Relaxed point defects in KSr3Ir6O19 (R3)

Each is one defect in a periodic cell, named by the atoms that it adds and removes. Nearby atoms may have rearranged, and its site needn't be the most stable one. Unless it was free, the lattice is the bulk crystal's, which may come from another functional.

One O vacancy (Ir12K2O37Sr6, net moment 1.1 μB), relaxed in r2SCAN:
57
Lattice="0 7.6711 5.2793 6.6433 3.8355 -5.2793 -6.6433 3.8355 -5.2793" pbc="T T T"
K 0 7.671 -8.118
O 4.192 5.219 -7.161
O -4.22 5.267 -7.161
O 0.027 12.528 -7.161
Ir -2.252 5.154 -7.065
Ir 3.306 6.979 -7.065
Ir -1.054 10.88 -7.065
Ir 1.044 4.474 -6.137
Ir -3.291 8.366 -6.137
Ir 2.247 10.174 -6.137
O 1.882 6.21 -6.012
O -2.206 6.772 -6.012
O 0.325 10.031 -6.012
O -2.475 4.153 -5.397
O 4.284 7.287 -5.397
O -1.809 11.573 -5.397
O 2.47 3.7 -5.058
O -4.675 7.517 -5.058
O 2.204 11.796 -5.058
O -0.001 4.888 -4.519
O -2.409 9.063 -4.519
O 2.41 9.062 -4.519
Sr -2.591 6.089 -3.645
Sr 2.666 6.218 -3.645
Sr -0.075 10.706 -3.645
O -1.844 3.857 -2.794
O 4.225 7.981 -2.794
O -2.381 11.175 -2.794
O 2.313 4.076 -2.42
O -4.27 7.466 -2.42
O 1.957 11.471 -2.42
O -4.273 4.814 -2.067
O 4.611 5.399 -2.067
O -0.338 12.8 -2.067
Sr -0.058 2.264 -0.802
O -2.422 6.256 -0.797
O 2.436 6.281 -0.797
Sr 4.711 10.325 -0.802
Sr -4.654 10.424 -0.802
O -0.014 10.476 -0.797
K 0 7.671 0.067
O -0.353 5.164 0.677
O 2.348 8.619 0.677
O -1.995 9.231 0.677
Ir -2.251 5.173 0.844
Ir 3.289 6.971 0.844
Ir -1.038 10.87 0.844
Ir 1.048 4.461 1.752
Ir -3.304 8.369 1.752
Ir 2.256 10.184 1.752
O -0.042 2.825 1.86
O 1.887 6.194 1.927
O -2.223 6.776 1.927
O 0.336 10.044 1.927
O -4.176 10.13 1.86
O 4.218 10.058 1.86
O 0 7.671 5.029
